Relaxed crystal structures

MgScRhO4 (Imma), relaxed in r2SCAN:
{"group": "Imma", "cell": {"a": 6.172, "b": 6.17, "c": 8.373}, "sites": [["Mg", "4e", 0, 0.25, 0.1335], ["Rh", "4b", 0, 0, 0.5], ["Sc", "4d", 0.25, 0.25, 0.75], ["O", "8h", 0, 0.9784, 0.2528], ["O", "8i", 0.2752, 0.25, 1.0032]]}

MgInRhO4 (Imma), relaxed in r2SCAN:
{"group": "Imma", "cell": {"a": 6.217, "b": 6.166, "c": 8.708}, "sites": [["Mg", "4e", 0, 0.25, 0.1316], ["Rh", "4b", 0, 0, 0.5], ["In", "4d", 0.25, 0.25, 0.75], ["O", "8h", 0, 0.9899, 0.2622], ["O", "8i", 0.2743, 0.25, 0.0003]]}
